Relaxed structures from a DFT study of Bi on Sb's site at the antiphase boundary on (110) in GaSb (F-43m)

They can include metastable forms, forms that only their symmetry keeps from distorting, and reference structures, such as a clean host or a free molecule. Many lattices were held, and may come from another functional. Learned potentials proposed many of the starting structures, and made any amorphous part.

A periodic cell with the fault and a point defect at one site (1 Bi, 64 Ga and 63 Sb atoms), relaxed in r2SCAN:
128
Lattice="8.673 -6.1327 0 8.673 6.1327 0 0 0 34.7238" pbc="T T T"
Ga 6.509 -3.012 1.06
Ga 10.843 -3.018 1.052
Sb 4.337 -1.485 1.06
Sb 8.677 -1.481 1.06
Sb 13.009 -1.481 1.06
Ga 6.503 3.119 1.061
Ga 10.843 3.114 1.064
Sb 8.675 4.647 1.06
Ga 8.674 -6.089 3.229
Sb 6.512 -4.551 3.224
Sb 10.841 -4.551 3.219
Ga 4.336 0.045 3.229
Ga 8.67 0.054 3.227
Ga 13.015 0.055 3.226
Sb 6.499 1.581 3.225
Sb 10.842 1.583 3.235
Ga 10.842 -2.952 5.339
Ga 6.511 -3.002 5.378
Sb 4.344 -1.475 5.405
Sb 8.664 -1.451 5.408
Sb 13.019 -1.451 5.407
Ga 6.498 3.13 5.379
Ga 10.841 3.138 5.39
Sb 8.665 4.657 5.405
Bi 2.17 1.467 7.466
Sb 6.524 1.501 7.497
Sb 10.843 1.501 7.497
Sb 15.161 1.504 7.498
Ga 4.402 -0.098 7.688
Ga 8.683 -0.057 7.688
Ga 13.003 -0.055 7.687
Ga 8.609 6.036 7.687
Ga 4.349 -1.497 9.671
Ga 8.681 -1.479 9.663
Ga 13.004 -1.477 9.662
Ga 8.659 4.637 9.669
Sb 6.519 -3.043 9.847
Sb 6.492 3.088 9.846
Sb 10.841 3.099 9.837
Sb 10.844 -3.021 9.862
Sb 4.331 -0.069 11.925
Sb 8.671 -0.063 11.925
Sb 13.013 -0.063 11.925
Ga 10.842 1.462 11.946
Sb 8.678 6.063 11.925
Ga 2.168 1.468 11.953
Ga 6.499 1.455 11.953
Ga 15.185 1.456 11.954
Sb 6.507 -3.111 14.099
Sb 10.841 -3.114 14.108
Ga 4.335 -1.581 14.103
Ga 8.675 -1.578 14.102
Ga 13.007 -1.578 14.102
Sb 6.502 3.021 14.099
Sb 10.841 3.017 14.1
Ga 8.674 4.551 14.102
Sb 4.336 -0.048 16.271
Sb 8.672 -0.047 16.27
Sb 13.01 -0.047 16.271
Ga 2.167 1.484 16.272
Ga 6.504 1.485 16.266
Ga 10.841 1.484 16.268
Ga 15.178 1.486 16.266
Sb 8.672 6.084 16.27
Sb 6.504 -3.114 18.434
Sb 10.84 -3.113 18.437
Ga 4.336 -1.581 18.437
Ga 8.672 -1.581 18.436
Ga 13.009 -1.581 18.438
Sb 6.503 3.019 18.434
Sb 10.84 3.019 18.433
Ga 8.672 4.551 18.436
Sb 4.336 -0.046 20.605
Sb 8.672 -0.046 20.604
Sb 13.009 -0.045 20.605
Ga 2.167 1.488 20.603
Ga 6.504 1.488 20.601
Ga 10.84 1.488 20.601
Ga 15.178 1.488 20.601
Sb 8.673 6.087 20.604
Sb 6.505 -3.131 22.778
Sb 10.841 -3.131 22.779
Ga 4.336 -1.605 22.755
Ga 8.673 -1.604 22.754
Ga 13.009 -1.604 22.755
Sb 6.505 3.001 22.779
Sb 10.841 3.001 22.779
Ga 8.673 4.529 22.754
Sb 8.674 -6.097 24.859
Sb 4.337 0.035 24.859
Sb 8.673 0.036 24.859
Sb 13.01 0.036 24.859
Ga 6.505 -4.545 25.042
Ga 10.842 -4.545 25.042
Ga 6.505 1.588 25.042
Ga 10.842 1.588 25.042
Ga 6.505 -3.119 27.011
Ga 10.843 -3.119 27.01
Ga 6.505 3.014 27.011
Ga 10.843 3.013 27.011
Sb 4.337 -1.567 27.195
Sb 8.674 -1.567 27.194
Sb 13.01 -1.566 27.195
Sb 8.674 4.565 27.194
Ga 8.674 -6.06 29.299
Sb 6.507 -4.532 29.274
Sb 10.842 -4.533 29.273
Ga 4.338 0.074 29.299
Ga 8.674 0.073 29.299
Ga 13.011 0.074 29.299
Sb 6.506 1.6 29.274
Sb 10.842 1.601 29.275
Ga 10.843 -3.018 31.447
Sb 4.339 -1.486 31.45
Sb 8.674 -1.485 31.449
Sb 13.011 -1.485 31.449
Sb 8.674 4.646 31.449
Ga 6.507 -3.019 31.451
Ga 6.505 3.113 31.452
Ga 10.843 3.115 31.452
Ga 8.674 -6.084 33.616
Sb 10.842 -4.552 33.613
Sb 6.507 -4.55 33.62
Ga 4.338 0.05 33.617
Ga 8.675 0.051 33.616
Ga 13.011 0.051 33.616
Sb 6.506 1.583 33.62
Sb 10.843 1.583 33.619

A periodic cell with the fault and a point defect at one site (1 Bi, 64 Ga and 63 Sb atoms), relaxed in r2SCAN:
128
Lattice="8.673 -6.1327 0 8.673 6.1327 0 0 0 34.7238" pbc="T T T"
Sb 8.673 -1.489 1.046
Ga 6.506 -3.024 1.061
Ga 10.841 -3.023 1.062
Sb 4.344 -1.486 1.053
Sb 13.004 -1.487 1.054
Ga 6.501 3.118 1.06
Ga 10.848 3.119 1.059
Sb 8.674 4.645 1.06
Ga 8.673 -6.092 3.231
Sb 6.498 -4.566 3.226
Sb 10.847 -4.565 3.226
Ga 4.341 0.034 3.225
Ga 13.005 0.034 3.226
Ga 8.673 0.075 3.187
Sb 6.497 1.588 3.229
Sb 10.849 1.589 3.226
Ga 6.462 -3.03 5.39
Ga 10.882 -3.03 5.39
Sb 4.326 -1.467 5.415
Bi 8.672 -1.463 5.421
Sb 13.02 -1.47 5.414
Ga 6.512 3.137 5.389
Ga 10.836 3.136 5.389
Sb 8.675 4.666 5.413
Sb 2.175 1.484 7.507
Sb 6.501 1.508 7.506
Sb 10.846 1.509 7.507
Sb 15.169 1.484 7.508
Ga 4.344 -0.064 7.689
Ga 13.001 -0.066 7.688
Ga 8.674 -0.019 7.738
Ga 8.672 6.072 7.682
Ga 4.344 -1.48 9.663
Ga 8.672 -1.481 9.674
Ga 13.002 -1.481 9.663
Ga 8.674 4.653 9.657
Sb 6.507 -3.039 9.84
Sb 10.838 -3.038 9.839
Sb 6.501 3.106 9.844
Sb 10.847 3.106 9.845
Sb 4.339 -0.063 11.924
Sb 8.674 -0.064 11.934
Sb 13.008 -0.064 11.923
Ga 2.168 1.461 11.947
Ga 6.506 1.465 11.949
Ga 10.841 1.465 11.949
Ga 15.18 1.46 11.948
Sb 8.674 6.066 11.922
Sb 6.506 -3.111 14.098
Sb 10.842 -3.111 14.098
Ga 4.338 -1.577 14.102
Ga 8.674 -1.577 14.109
Ga 13.009 -1.577 14.102
Sb 6.505 3.023 14.099
Sb 10.842 3.023 14.1
Ga 8.674 4.555 14.102
Sb 4.337 -0.045 16.27
Sb 8.674 -0.044 16.274
Sb 13.01 -0.045 16.27
Ga 2.169 1.487 16.266
Ga 6.505 1.488 16.267
Ga 10.843 1.488 16.267
Ga 15.178 1.487 16.266
Sb 8.674 6.088 16.268
Sb 6.506 -3.111 18.432
Sb 10.842 -3.111 18.432
Ga 4.338 -1.579 18.437
Ga 8.674 -1.579 18.438
Ga 13.01 -1.579 18.437
Sb 6.505 3.022 18.433
Sb 10.842 3.022 18.433
Ga 8.674 4.554 18.435
Sb 4.338 -0.043 20.603
Sb 8.674 -0.043 20.604
Sb 13.01 -0.043 20.603
Ga 2.169 1.49 20.6
Ga 6.506 1.49 20.6
Ga 10.842 1.49 20.6
Ga 15.179 1.49 20.6
Sb 8.674 6.089 20.602
Sb 6.506 -3.13 22.777
Sb 10.842 -3.13 22.777
Ga 4.338 -1.603 22.753
Ga 8.674 -1.603 22.753
Ga 13.01 -1.603 22.753
Sb 6.506 3.003 22.777
Sb 10.842 3.003 22.777
Ga 8.674 4.53 22.753
Sb 8.674 -6.096 24.857
Sb 4.337 0.036 24.857
Sb 8.674 0.037 24.857
Sb 13.01 0.036 24.857
Ga 6.505 -4.544 25.04
Ga 10.842 -4.544 25.04
Ga 6.506 1.589 25.04
Ga 10.842 1.589 25.04
Ga 6.505 -3.119 27.009
Ga 10.843 -3.119 27.009
Ga 6.505 3.014 27.009
Ga 10.843 3.014 27.01
Sb 4.338 -1.566 27.192
Sb 8.674 -1.567 27.191
Sb 13.011 -1.566 27.192
Sb 8.674 4.566 27.192
Ga 8.674 -6.061 29.297
Sb 6.506 -4.534 29.272
Sb 10.843 -4.534 29.272
Ga 4.338 0.073 29.297
Ga 8.674 0.072 29.293
Ga 13.01 0.072 29.297
Sb 6.506 1.6 29.272
Sb 10.842 1.599 29.272
Sb 4.338 -1.487 31.447
Sb 8.674 -1.489 31.44
Sb 13.01 -1.487 31.447
Ga 10.843 3.112 31.45
Sb 8.675 4.645 31.446
Ga 6.505 -3.022 31.45
Ga 10.843 -3.022 31.45
Ga 6.506 3.113 31.45
Ga 8.674 -6.089 33.615
Sb 6.507 -4.555 33.617
Sb 10.841 -4.555 33.617
Ga 8.675 0.045 33.605
Ga 13.008 0.05 33.613
Ga 4.34 0.051 33.612
Sb 6.508 1.582 33.618
Sb 10.841 1.581 33.617

A periodic cell with the fault and a point defect at one site (1 Bi, 64 Ga and 63 Sb atoms), relaxed in r2SCAN:
128
Lattice="8.673 -6.1327 0 8.673 6.1327 0 0 0 34.7238" pbc="T T T"
Ga 10.843 -2.989 1.022
Ga 6.511 -3.029 1.059
Sb 4.343 -1.498 1.055
Sb 8.666 -1.476 1.057
Sb 13.018 -1.475 1.056
Ga 6.499 3.103 1.06
Ga 10.841 3.11 1.067
Sb 8.666 4.635 1.055
Sb 6.494 -4.552 3.238
Bi 10.842 -4.558 3.24
Ga 4.383 0.007 3.236
Ga 8.68 0.045 3.235
Ga 13.005 0.045 3.236
Ga 17.3 0.008 3.237
Sb 6.517 1.578 3.238
Sb 10.844 1.58 3.238
Ga 6.511 -3.006 5.402
Ga 10.842 -2.963 5.437
Sb 4.344 -1.481 5.427
Sb 8.665 -1.457 5.423
Sb 13.019 -1.456 5.425
Ga 6.499 3.125 5.4
Ga 10.841 3.134 5.393
Sb 8.665 4.652 5.427
Sb 2.168 1.502 7.513
Sb 6.5 1.496 7.51
Sb 10.842 1.498 7.502
Sb 15.185 1.497 7.511
Ga 4.334 -0.057 7.687
Ga 8.67 -0.051 7.689
Ga 13.015 -0.049 7.69
Ga 8.676 6.075 7.687
Ga 4.335 -1.481 9.657
Ga 8.677 -1.477 9.658
Ga 13.008 -1.478 9.659
Ga 8.676 4.652 9.658
Sb 6.508 -3.028 9.843
Sb 6.504 3.103 9.842
Sb 10.842 3.097 9.841
Sb 10.842 -3.033 9.851
Sb 4.337 -0.066 11.922
Sb 8.673 -0.065 11.923
Sb 13.011 -0.065 11.923
Ga 6.505 1.462 11.946
Ga 10.842 1.461 11.948
Ga 15.179 1.463 11.946
Sb 8.674 6.067 11.921
Ga 2.169 1.461 11.953
Sb 6.506 -3.112 14.097
Sb 10.842 -3.111 14.101
Ga 4.338 -1.579 14.1
Ga 8.673 -1.578 14.1
Ga 13.011 -1.578 14.101
Sb 6.505 3.02 14.097
Sb 10.842 3.022 14.097
Ga 8.673 4.554 14.099
Sb 4.337 -0.047 16.268
Sb 8.674 -0.046 16.267
Sb 13.01 -0.046 16.268
Ga 2.169 1.486 16.267
Ga 6.506 1.486 16.265
Ga 10.842 1.486 16.265
Ga 15.179 1.486 16.265
Sb 8.674 6.086 16.267
Sb 6.506 -3.112 18.431
Sb 10.842 -3.112 18.432
Ga 4.338 -1.58 18.435
Ga 8.674 -1.58 18.434
Ga 13.01 -1.58 18.435
Sb 6.505 3.021 18.431
Sb 10.842 3.021 18.431
Ga 8.674 4.553 18.434
Sb 4.337 -0.044 20.602
Sb 8.674 -0.044 20.601
Sb 13.01 -0.043 20.602
Ga 2.169 1.489 20.599
Ga 6.506 1.489 20.599
Ga 10.842 1.489 20.599
Ga 15.179 1.489 20.599
Sb 8.674 6.089 20.601
Sb 6.506 -3.13 22.776
Sb 10.842 -3.13 22.775
Ga 4.337 -1.603 22.752
Ga 8.674 -1.602 22.751
Ga 13.01 -1.603 22.752
Sb 6.505 3.003 22.776
Sb 10.842 3.003 22.776
Ga 8.674 4.53 22.751
Sb 8.674 -6.096 24.856
Sb 4.337 0.037 24.856
Sb 8.674 0.037 24.856
Sb 13.01 0.037 24.856
Ga 6.506 -4.544 25.039
Ga 10.842 -4.543 25.037
Ga 6.505 1.589 25.039
Ga 10.842 1.589 25.039
Ga 6.505 -3.119 27.008
Ga 10.842 -3.117 27.005
Ga 6.504 3.014 27.008
Ga 10.842 3.015 27.009
Sb 4.338 -1.566 27.192
Sb 8.674 -1.566 27.191
Sb 13.01 -1.565 27.192
Sb 8.673 4.566 27.191
Ga 8.674 -6.061 29.296
Sb 6.506 -4.532 29.272
Sb 10.842 -4.534 29.265
Ga 4.337 0.073 29.297
Ga 8.674 0.073 29.296
Ga 13.01 0.075 29.296
Sb 6.505 1.6 29.272
Sb 10.842 1.6 29.271
Ga 6.508 -3.017 31.447
Ga 10.843 -3.023 31.44
Sb 4.337 -1.489 31.447
Sb 8.676 -1.486 31.446
Sb 13.009 -1.484 31.446
Ga 6.502 3.115 31.448
Sb 8.674 4.643 31.446
Ga 10.842 3.11 31.451
Ga 8.674 -6.09 33.615
Sb 6.513 -4.552 33.613
Sb 10.841 -4.554 33.606
Ga 4.336 0.044 33.615
Ga 8.669 0.053 33.613
Ga 13.015 0.054 33.613
Sb 6.499 1.579 33.613
Sb 10.842 1.58 33.62

A periodic cell with the fault and a point defect at one site (1 Bi, 64 Ga and 63 Sb atoms), relaxed in r2SCAN:
128
Lattice="8.673 -6.1327 0 8.673 6.1327 0 0 0 34.7238" pbc="T T T"
Ga 6.46 -3.055 1.07
Ga 10.885 -3.054 1.07
Sb 4.326 -1.483 1.065
Bi 8.673 -1.486 1.066
Sb 13.02 -1.486 1.067
Ga 6.512 3.115 1.069
Ga 10.836 3.114 1.069
Sb 8.675 4.648 1.066
Ga 8.673 -6.09 3.237
Sb 6.497 -4.566 3.25
Sb 10.849 -4.565 3.249
Ga 4.342 0.035 3.246
Ga 13.003 0.035 3.246
Sb 6.498 1.59 3.246
Sb 10.848 1.591 3.248
Ga 8.673 0.076 3.285
Ga 6.506 -2.999 5.398
Ga 10.839 -2.999 5.397
Sb 4.345 -1.467 5.428
Sb 8.672 -1.468 5.435
Sb 13.003 -1.468 5.427
Ga 6.5 3.144 5.399
Ga 10.848 3.145 5.399
Sb 8.674 4.666 5.419
Sb 2.168 1.498 7.504
Sb 6.508 1.503 7.504
Sb 10.84 1.503 7.504
Sb 15.179 1.497 7.504
Ga 8.674 -0.054 7.696
Ga 4.341 -0.049 7.689
Ga 13.006 -0.05 7.688
Ga 8.674 6.076 7.685
Ga 4.338 -1.477 9.657
Ga 8.674 -1.477 9.665
Ga 13.01 -1.477 9.656
Ga 8.674 4.655 9.657
Sb 6.506 -3.031 9.839
Sb 10.842 -3.031 9.839
Sb 6.506 3.104 9.84
Sb 10.843 3.104 9.841
Sb 4.338 -0.064 11.921
Sb 8.674 -0.062 11.925
Sb 13.01 -0.064 11.921
Ga 2.169 1.463 11.944
Ga 6.505 1.464 11.945
Ga 10.843 1.464 11.945
Ga 15.178 1.463 11.944
Sb 8.674 6.07 11.919
Sb 6.506 -3.11 14.095
Sb 10.842 -3.11 14.095
Ga 4.338 -1.577 14.099
Ga 8.674 -1.577 14.1
Ga 13.01 -1.577 14.099
Sb 6.505 3.023 14.095
Sb 10.842 3.023 14.096
Ga 8.674 4.556 14.097
Sb 4.337 -0.045 16.267
Sb 8.674 -0.045 16.267
Sb 13.01 -0.045 16.266
Ga 2.169 1.487 16.262
Ga 6.506 1.487 16.262
Ga 10.842 1.487 16.263
Ga 15.179 1.487 16.262
Sb 8.674 6.087 16.265
Sb 6.506 -3.112 18.429
Sb 10.842 -3.112 18.429
Ga 4.338 -1.579 18.433
Ga 8.674 -1.58 18.432
Ga 13.01 -1.579 18.433
Sb 6.505 3.021 18.429
Sb 10.842 3.021 18.429
Ga 8.674 4.553 18.431
Sb 4.337 -0.044 20.6
Sb 8.674 -0.044 20.598
Sb 13.01 -0.044 20.6
Ga 2.169 1.489 20.596
Ga 6.506 1.489 20.596
Ga 10.842 1.489 20.596
Ga 15.179 1.489 20.597
Sb 8.674 6.088 20.599
Ga 4.337 -1.604 22.75
Ga 8.674 -1.604 22.747
Ga 13.01 -1.604 22.749
Ga 8.674 4.53 22.749
Sb 6.506 -3.131 22.774
Sb 10.842 -3.131 22.774
Sb 6.505 3.003 22.774
Sb 10.842 3.003 22.774
Sb 8.674 -6.096 24.854
Sb 4.338 0.035 24.854
Sb 8.674 0.037 24.85
Sb 13.01 0.035 24.854
Ga 6.505 -4.545 25.038
Ga 10.843 -4.545 25.037
Ga 6.505 1.588 25.037
Ga 10.842 1.588 25.037
Ga 6.504 -3.12 27.007
Ga 10.843 -3.12 27.007
Ga 6.505 3.014 27.006
Ga 10.842 3.014 27.006
Sb 4.337 -1.566 27.19
Sb 8.673 -1.568 27.183
Sb 13.01 -1.566 27.19
Sb 8.674 4.565 27.188
Ga 8.674 -6.064 29.295
Sb 6.507 -4.536 29.27
Sb 10.84 -4.535 29.27
Ga 4.34 0.077 29.292
Ga 8.674 0.07 29.285
Ga 13.007 0.076 29.293
Sb 6.508 1.602 29.27
Sb 10.84 1.602 29.27
Ga 6.506 -3.025 31.448
Ga 10.84 -3.024 31.448
Sb 4.344 -1.486 31.44
Sb 8.673 -1.489 31.433
Sb 13.004 -1.487 31.441
Ga 6.5 3.117 31.447
Ga 10.848 3.118 31.446
Sb 8.674 4.645 31.448
Ga 8.673 -6.088 33.618
Sb 6.498 -4.564 33.613
Sb 10.847 -4.563 33.614
Ga 4.341 0.039 33.611
Ga 13.004 0.037 33.612
Ga 8.674 0.08 33.572
Sb 6.497 1.591 33.617
Sb 10.85 1.592 33.615
